Relaxed structures: F-43m BeSe(110) on Amm2 BaTiO3(100)

5 cells of BeSe(110) on 6 of BaTiO3(100), with [1-11] along [01-3]; the film is strained by +4.3% and −1.4% in the plane and −1.0% along its normal. The learned potential PET-MAD placed the film on the substrate, for up to three pairs of terminations. DFT then relaxed up to 6 Å on each side of the interface, with the rest of the substrate held and the rest of the film rigid, and the same atoms of each slab alone.

The interface (30 Ba, 50 Be, 90 O, 50 Se and 30 Ti atoms), relaxed in r2SCAN+rVV10:
250
Lattice="4.0345 8.0268 0 -8.0057 8.0268 0 0 0 50.4" pbc="T T F"
O -1.946 2.065 6.758
Ba -3.998 4.011 6.806
Ba 0.015 4.011 6.806
O -5.949 6.078 6.758
O -1.935 6.078 6.758
O 2.078 6.078 6.758
Ba -8.001 8.024 6.806
Ba -3.988 8.024 6.806
Ba 0.026 8.024 6.806
O -5.938 10.091 6.758
O -1.925 10.091 6.758
Ba -3.977 12.038 6.806
O 0.071 2.046 8.665
O -1.955 4.082 8.665
Ti -2.019 5.987 8.65
Ti 1.995 5.987 8.65
O -3.932 6.06 8.665
O 0.081 6.06 8.665
O -5.958 8.095 8.665
O -1.945 8.095 8.665
O 2.069 8.095 8.665
Ti -6.022 10 8.65
Ti -2.008 10 8.65
Ti 2.005 10 8.65
O -3.921 10.073 8.665
O 0.092 10.073 8.665
O -5.947 12.108 8.665
O -1.934 12.108 8.665
Ti -1.998 14.013 8.65
O -3.911 14.087 8.665
O -1.947 2.062 10.693
Ba -3.997 4.017 10.702
Ba 0.017 4.017 10.702
O -5.95 6.075 10.693
O -1.936 6.075 10.693
O 2.077 6.075 10.693
Ba -8 8.03 10.702
Ba -3.986 8.03 10.702
Ba 0.027 8.03 10.702
O -5.939 10.089 10.693
O -1.926 10.089 10.693
Ba -3.976 12.043 10.702
O 0.087 2.055 12.663
O -1.947 4.095 12.663
Ti -2.032 5.979 12.663
Ti 1.981 5.979 12.663
O -3.916 6.069 12.663
O 0.097 6.069 12.663
O -5.95 8.108 12.663
O -1.937 8.108 12.663
O 2.077 8.108 12.663
Ti -6.035 9.992 12.663
Ti -2.022 9.992 12.663
Ti 1.992 9.992 12.663
O -3.905 10.082 12.663
O 0.108 10.082 12.663
O -5.94 12.122 12.663
O -1.926 12.122 12.663
Ti -2.011 14.005 12.663
O -3.895 14.095 12.663
O -1.946 2.062 14.649
Ba -3.998 4.019 14.649
Ba 0.016 4.019 14.649
O -5.949 6.075 14.649
O -1.936 6.075 14.649
O 2.078 6.075 14.649
Ba -8 8.032 14.649
Ba -3.987 8.032 14.649
Ba 0.026 8.032 14.649
O -5.939 10.088 14.649
O -1.925 10.088 14.649
Ba -3.976 12.045 14.649
O 0.087 2.055 16.635
O -1.947 4.095 16.635
Ti -2.032 5.979 16.635
Ti 1.981 5.979 16.635
O -3.916 6.069 16.635
O 0.097 6.069 16.635
O -5.95 8.108 16.635
O -1.937 8.108 16.635
O 2.077 8.108 16.635
Ti -6.035 9.992 16.635
Ti -2.022 9.992 16.635
Ti 1.992 9.992 16.635
O -3.905 10.082 16.635
O 0.108 10.082 16.635
O -5.94 12.122 16.635
O -1.926 12.122 16.635
Ti -2.011 14.005 16.635
O -3.895 14.095 16.635
O -1.946 2.062 18.621
Ba -3.998 4.019 18.621
Ba 0.016 4.019 18.621
O -5.949 6.075 18.621
O -1.936 6.075 18.621
O 2.078 6.075 18.621
Ba -8 8.032 18.621
Ba -3.987 8.032 18.621
Ba 0.026 8.032 18.621
O -5.939 10.088 18.621
O -1.925 10.088 18.621
Ba -3.976 12.045 18.621
O 0.098 2.072 20.63
O -1.952 4.098 20.586
Ti -2.069 5.978 20.6
Ti 1.991 5.965 20.561
O -3.918 6.082 20.606
O 0.122 6.081 20.599
O -5.946 8.138 20.609
O -1.941 8.099 20.596
O 2.105 8.13 20.597
Ti -6.047 9.989 20.61
Ti -2.044 9.954 20.629
Ti 1.982 9.978 20.574
O -3.896 10.084 20.603
O 0.119 10.065 20.611
O -5.933 12.14 20.59
O -1.914 12.131 20.624
Ti -2.013 13.994 20.627
O -3.887 14.096 20.592
O -1.984 2.064 22.617
Ba -0.031 4.09 22.607
O -1.961 6.043 22.571
O -5.965 6.132 22.58
O 2.127 6.108 22.554
Ba 0.055 7.964 22.6
O -1.985 10.017 22.622
O -5.896 10.133 22.618
Ba 0.05 12.019 22.607
Ba -3.945 12.05 22.581
Ba -7.925 8.023 22.663
Ba -4.042 8.059 22.713
O -1.939 12.075 24.339
O -0.004 2.166 24.446
Ti 2.022 5.977 24.415
O -5.799 12.161 24.444
Ti -2.18 5.964 24.508
O -3.999 6.05 24.465
O -1.856 7.993 24.455
O 2.141 8.143 24.526
Ti 2.06 9.936 24.479
Ti -6.233 10.211 24.547
O -1.968 4.172 24.596
O 0.256 6.045 24.559
Ti -1.675 9.811 24.582
Ti -2.018 13.795 24.569
O -3.811 14.139 24.585
O 0.164 10.09 24.67
O -5.772 8.538 24.808
O -2.853 10.078 25.87
Be -3.188 10.733 27.171
Se -2.861 6.269 27.318
Se 0.226 7.899 27.332
Se -5.438 11.047 27.288
Se -2.106 12.824 27.278
Se -0.671 1.468 27.351
Be -6.541 9.286 27.725
Be -4.072 4.548 27.765
Be -0.813 6.131 27.867
Be 2.268 7.749 27.88
Be 2.049 4.205 29.105
Se 3.076 6.208 29.149
Be -3.517 7.545 29.098
Se -5.752 7.858 29.147
Be -0.386 9.06 29.133
Se -2.554 9.526 29.092
Be -2.709 13.895 29.109
Be -1.19 2.641 29.16
Se -0.131 4.609 29.203
Se 0.653 11.065 29.161
Se -2.966 6.283 30.933
Be -3.137 10.665 30.925
Se -5.348 11.076 30.948
Se -2.145 12.69 30.944
Se -0.566 1.436 30.964
Be -3.977 4.269 30.97
Be -0.759 5.869 30.986
Be 2.456 7.452 30.972
Se 0.251 7.873 30.964
Be -6.353 9.075 30.965
Be -1.159 2.647 32.755
Be 2.056 4.253 32.755
Se -0.155 4.656 32.754
Se 3.06 6.261 32.754
Be -3.554 7.463 32.755
Se -5.765 7.866 32.754
Be -0.339 9.069 32.755
Se -2.55 9.472 32.754
Se 0.665 11.077 32.754
Be -2.735 13.885 32.755
Se -0.565 1.445 34.559
Be -3.964 4.253 34.56
Be -0.749 5.858 34.56
Se -2.96 6.261 34.559
Be 2.466 7.463 34.56
Se 0.255 7.866 34.559
Be -6.359 9.069 34.56
Be -3.144 10.674 34.56
Se -5.355 11.077 34.559
Se -2.14 12.682 34.559
Be -1.159 2.647 36.365
Be 2.056 4.253 36.365
Se -0.155 4.656 36.364
Se 3.06 6.261 36.364
Be -3.554 7.463 36.365
Se -5.765 7.866 36.364
Be -0.339 9.069 36.365
Se -2.55 9.472 36.364
Se 0.665 11.077 36.364
Be -2.735 13.885 36.365
Se -0.565 1.445 38.169
Be -3.964 4.253 38.17
Be -0.749 5.858 38.17
Se -2.96 6.261 38.169
Be 2.466 7.463 38.17
Se 0.255 7.866 38.169
Be -6.359 9.069 38.17
Be -3.144 10.674 38.17
Se -5.355 11.077 38.169
Se -2.14 12.682 38.169
Be -1.163 2.651 39.952
Be 2.052 4.256 39.952
Se -0.158 4.663 39.965
Se 3.057 6.268 39.965
Be -3.558 7.467 39.952
Se -5.768 7.873 39.965
Be -0.343 9.072 39.952
Se -2.553 9.479 39.965
Se 0.662 11.084 39.965
Be -2.738 13.889 39.952
Se -0.559 1.437 41.766
Be -3.962 4.245 41.813
Be -0.747 5.851 41.813
Se -2.955 6.253 41.766
Be 2.468 7.456 41.813
Se 0.26 7.859 41.766
Be -6.358 9.062 41.813
Be -3.143 10.667 41.813
Se -5.35 11.069 41.766
Se -2.135 12.675 41.766
Be -1.328 2.981 43.1
Be 1.888 4.587 43.1
Be -3.723 7.797 43.1
Be -0.508 9.402 43.1
Be -2.903 14.219 43.1
Se -0.183 4.711 43.644
Se 3.032 6.316 43.644
Se -5.794 7.921 43.644
Se -2.579 9.527 43.644
Se 0.636 11.132 43.644

The strained slab of F-43m BeSe(110) alone (50 Be and 50 Se atoms), relaxed in r2SCAN+rVV10:
100
Lattice="4.0345 8.0268 0 -8.0057 8.0268 0 0 0 30.24" pbc="T T F"
Se -0.598 1.482 6.929
Se -2.993 6.298 6.929
Se 0.222 7.903 6.929
Se -5.388 11.114 6.929
Se -2.173 12.719 6.929
Be -4.135 4.561 7.467
Be -0.92 6.167 7.467
Be 2.295 7.772 7.467
Be -6.53 9.377 7.466
Be -3.315 10.982 7.466
Be -1.168 2.632 8.754
Be 2.047 4.237 8.754
Se -0.158 4.636 8.809
Se 3.057 6.241 8.809
Be -3.563 7.448 8.754
Se -5.769 7.846 8.809
Be -0.348 9.053 8.754
Se -2.554 9.451 8.809
Se 0.662 11.057 8.809
Be -2.744 13.869 8.754
Se -0.576 1.443 10.609
Be -3.977 4.245 10.628
Be -0.762 5.851 10.628
Se -2.972 6.259 10.609
Be 2.454 7.456 10.628
Se 0.243 7.864 10.609
Be -6.372 9.061 10.628
Be -3.157 10.666 10.628
Se -5.367 11.075 10.609
Se -2.153 12.68 10.609
Be -1.166 2.635 12.414
Be 2.049 4.24 12.414
Se -0.162 4.644 12.413
Se 3.053 6.249 12.413
Be -3.562 7.451 12.414
Se -5.773 7.854 12.413
Be -0.347 9.057 12.414
Se -2.558 9.46 12.413
Se 0.657 11.065 12.413
Be -2.742 13.873 12.414
Se -0.572 1.433 14.218
Be -3.972 4.24 14.219
Be -0.757 5.846 14.219
Se -2.968 6.249 14.218
Be 2.458 7.451 14.219
Se 0.247 7.854 14.218
Be -6.367 9.057 14.219
Be -3.152 10.662 14.219
Se -5.363 11.065 14.218
Se -2.148 12.671 14.218
Be -1.166 2.635 16.024
Be 2.049 4.24 16.024
Se -0.162 4.644 16.023
Se 3.053 6.249 16.023
Be -3.562 7.451 16.024
Se -5.773 7.854 16.023
Be -0.347 9.057 16.024
Se -2.558 9.46 16.023
Se 0.657 11.065 16.023
Be -2.742 13.873 16.024
Se -0.572 1.433 17.828
Be -3.972 4.24 17.829
Be -0.757 5.846 17.829
Se -2.968 6.249 17.828
Be 2.458 7.451 17.829
Se 0.247 7.854 17.828
Be -6.367 9.057 17.829
Be -3.152 10.662 17.829
Se -5.363 11.065 17.828
Se -2.148 12.671 17.828
Be -1.17 2.639 19.611
Be 2.045 4.245 19.611
Se -0.165 4.651 19.624
Se 3.05 6.256 19.624
Be -3.566 7.455 19.611
Se -5.775 7.862 19.624
Be -0.351 9.06 19.611
Se -2.56 9.467 19.624
Se 0.654 11.072 19.624
Be -2.746 13.877 19.611
Se -0.567 1.425 21.425
Se -2.962 6.241 21.425
Se 0.253 7.846 21.425
Se -5.357 11.057 21.425
Se -2.143 12.663 21.425
Be -3.97 4.233 21.472
Be -0.755 5.839 21.472
Be 2.46 7.444 21.472
Be -6.365 9.05 21.472
Be -3.15 10.655 21.472
Be -1.335 2.969 22.759
Be 1.88 4.574 22.759
Be -3.73 7.785 22.759
Be -0.515 9.39 22.759
Be -2.911 14.207 22.759
Se -0.191 4.699 23.303
Se 3.024 6.304 23.303
Se -5.801 7.91 23.303
Se -2.586 9.515 23.303
Se 0.629 11.12 23.303

The interface (30 Ba, 50 Be, 90 O, 50 Se and 30 Ti atoms), relaxed in r2SCAN+rVV10:
250
Lattice="4.0345 8.0268 0 -8.0057 8.0268 0 0 0 51.2" pbc="T T F"
O 0.157 2.098 6.886
O -1.902 4.159 6.887
O -3.846 6.111 6.886
O 0.167 6.111 6.886
O -5.905 8.173 6.887
O -1.891 8.173 6.887
O 2.122 8.173 6.887
O -3.835 10.124 6.886
O 0.178 10.124 6.886
O -5.894 12.186 6.887
O -1.881 12.186 6.887
O -3.825 14.138 6.886
Ti -2.047 5.963 7.007
Ti 1.967 5.963 7.007
Ti -6.049 9.977 7.007
Ti -2.036 9.977 7.007
Ti 1.977 9.977 7.007
Ti -2.026 13.99 7.007
Ba -3.995 4.019 8.804
Ba 0.019 4.019 8.804
Ba -7.997 8.033 8.804
Ba -3.984 8.033 8.804
Ba 0.029 8.033 8.804
Ba -3.973 12.046 8.804
O -1.939 2.068 8.886
O -5.942 6.081 8.886
O -1.928 6.081 8.886
O 2.085 6.081 8.886
O -5.931 10.095 8.886
O -1.918 10.095 8.886
O 0.108 2.064 10.872
O -1.936 4.114 10.873
Ti -2.051 5.961 10.889
Ti 1.962 5.961 10.889
O -3.895 6.078 10.872
O 0.118 6.078 10.872
O -5.939 8.127 10.873
O -1.926 8.127 10.873
O 2.088 8.127 10.873
Ti -6.054 9.974 10.889
Ti -2.041 9.974 10.889
Ti 1.973 9.974 10.889
O -3.884 10.091 10.872
O 0.129 10.091 10.872
O -5.929 12.14 10.873
O -1.915 12.14 10.873
Ti -2.03 13.988 10.889
O -3.874 14.105 10.872
O -1.946 2.062 12.854
Ba -3.998 4.019 12.854
Ba 0.016 4.019 12.854
O -5.949 6.075 12.854
O -1.936 6.075 12.854
O 2.078 6.075 12.854
Ba -8 8.032 12.854
Ba -3.987 8.032 12.854
Ba 0.026 8.032 12.854
O -5.939 10.088 12.854
O -1.925 10.088 12.854
Ba -3.976 12.045 12.854
O 0.087 2.055 14.839
O -1.947 4.095 14.839
Ti -2.032 5.979 14.839
Ti 1.981 5.979 14.839
O -3.916 6.069 14.839
O 0.097 6.069 14.839
O -5.95 8.108 14.839
O -1.937 8.108 14.839
O 2.077 8.108 14.839
Ti -6.035 9.992 14.839
Ti -2.022 9.992 14.839
Ti 1.992 9.992 14.839
O -3.905 10.082 14.839
O 0.108 10.082 14.839
O -5.94 12.122 14.839
O -1.926 12.122 14.839
Ti -2.011 14.005 14.839
O -3.895 14.095 14.839
O -1.946 2.062 16.825
Ba -3.998 4.019 16.825
Ba 0.016 4.019 16.825
O -5.949 6.075 16.825
O -1.936 6.075 16.825
O 2.078 6.075 16.825
Ba -8 8.032 16.825
Ba -3.987 8.032 16.825
Ba 0.026 8.032 16.825
O -5.939 10.088 16.825
O -1.925 10.088 16.825
Ba -3.976 12.045 16.825
O 0.087 2.055 18.811
O -1.947 4.095 18.811
Ti -2.032 5.979 18.811
Ti 1.981 5.979 18.811
O -3.916 6.069 18.811
O 0.097 6.069 18.811
O -5.95 8.108 18.811
O -1.937 8.108 18.811
O 2.077 8.108 18.811
Ti -6.035 9.992 18.811
Ti -2.022 9.992 18.811
Ti 1.992 9.992 18.811
O -3.905 10.082 18.811
O 0.108 10.082 18.811
O -5.94 12.122 18.811
O -1.926 12.122 18.811
Ti -2.011 14.005 18.811
O -3.895 14.095 18.811
Ba 0.005 0.009 20.772
O -1.95 2.06 20.774
Ba -3.995 4.02 20.772
Ba 0.02 4.02 20.773
O -5.951 6.072 20.772
O -1.932 6.075 20.776
O 2.077 6.072 20.78
Ba -3.982 8.033 20.771
Ba 0.028 8.035 20.775
O -5.939 10.091 20.779
O -1.929 10.085 20.783
Ba -3.976 12.048 20.775
O 0.073 2.05 22.806
O -1.953 4.075 22.796
Ti -2.012 5.983 22.826
Ti 1.997 5.999 22.83
O -3.923 6.055 22.795
O 0.088 6.06 22.802
O -5.961 8.095 22.787
O -1.941 8.099 22.813
O 2.071 8.095 22.801
Ti -6.015 10.003 22.825
Ti -2.006 10.013 22.831
Ti 2.002 10.008 22.829
O -3.921 10.081 22.804
O 0.084 10.081 22.81
O -5.941 12.109 22.819
O -1.932 12.104 22.805
Ti -2.003 14.018 22.82
O -3.912 14.091 22.805
Ba -3.981 8.022 24.643
Ba 0.007 0.018 24.675
O -1.956 2.064 24.704
Ba -4.005 4.024 24.678
Ba 0.025 4.006 24.669
O -5.94 6.085 24.69
O -1.924 6.051 24.711
O 2.081 6.096 24.724
Ba 0.02 8.028 24.685
O -5.936 10.066 24.718
O -1.94 10.102 24.737
Ba -3.988 12.044 24.696
Se -0.912 2.99 27.993
Se 2.285 4.595 27.978
Se -3.321 7.813 28.021
Se -0.099 9.432 27.987
Se -2.508 14.227 27.957
Be -2.977 3.124 28.537
Be 0.221 4.727 28.544
Be -5.41 7.943 28.513
Be -2.187 9.585 28.456
Be -4.578 14.357 28.512
Be -0.344 1.842 29.82
Be -2.743 6.653 29.828
Be 0.47 8.272 29.812
Se -2.939 11.082 29.844
Be -5.147 11.475 29.801
Be -1.944 13.094 29.802
Se -3.762 4.658 29.854
Se -0.539 6.267 29.863
Se 2.673 7.866 29.854
Se -6.153 9.469 29.862
Se -0.942 3.032 31.663
Be -3.152 3.439 31.677
Se 2.275 4.634 31.658
Be 0.068 5.044 31.679
Be 3.279 6.648 31.675
Se -3.336 7.848 31.664
Be -5.546 8.252 31.678
Se -0.122 9.454 31.66
Be -2.332 9.862 31.669
Se -2.518 14.268 31.661
Be -0.349 1.835 33.465
Se -3.748 4.643 33.464
Se -0.533 6.248 33.464
Be -2.744 6.651 33.465
Se 2.682 7.853 33.464
Be 0.471 8.257 33.465
Se -6.144 9.459 33.464
Se -2.929 11.064 33.464
Be -5.14 11.467 33.465
Be -1.925 13.073 33.465
Se -0.943 3.037 35.269
Be -3.154 3.441 35.27
Se 2.272 4.643 35.269
Be 0.061 5.046 35.27
Be 3.276 6.651 35.27
Se -3.338 7.853 35.269
Be -5.549 8.257 35.27
Se -0.124 9.459 35.269
Be -2.335 9.862 35.27
Se -2.519 14.275 35.269
Be -0.349 1.835 37.075
Se -3.748 4.643 37.074
Se -0.533 6.248 37.074
Be -2.744 6.651 37.075
Se 2.682 7.853 37.074
Be 0.471 8.257 37.075
Se -6.144 9.459 37.074
Se -2.929 11.064 37.074
Be -5.14 11.467 37.075
Be -1.925 13.073 37.075
Se -0.943 3.037 38.879
Be -3.154 3.441 38.88
Se 2.272 4.643 38.879
Be 0.061 5.046 38.88
Be 3.276 6.651 38.88
Se -3.338 7.853 38.879
Be -5.549 8.257 38.88
Se -0.124 9.459 38.879
Be -2.335 9.862 38.88
Se -2.519 14.275 38.879
Be -0.345 1.831 40.662
Se -3.746 4.636 40.676
Se -0.531 6.241 40.676
Be -2.741 6.647 40.662
Se 2.684 7.846 40.676
Be 0.475 8.253 40.662
Se -6.141 9.452 40.676
Se -2.926 11.057 40.676
Be -5.136 11.463 40.662
Be -1.921 13.069 40.662
Se -0.949 3.045 42.476
Be -3.156 3.448 42.524
Se 2.266 4.651 42.476
Be 0.059 5.053 42.524
Be 3.274 6.658 42.524
Se -3.344 7.861 42.476
Be -5.551 8.264 42.524
Se -0.129 9.467 42.476
Be -2.336 9.869 42.524
Se -2.524 14.283 42.476
Be -0.18 1.501 43.811
Be -2.576 6.317 43.811
Be 0.639 7.923 43.811
Be -4.971 11.133 43.811
Be -1.756 12.739 43.811
Se -3.72 4.588 44.355
Se -0.505 6.193 44.355
Se 2.71 7.798 44.355
Se -6.115 9.404 44.355
Se -2.9 11.009 44.355
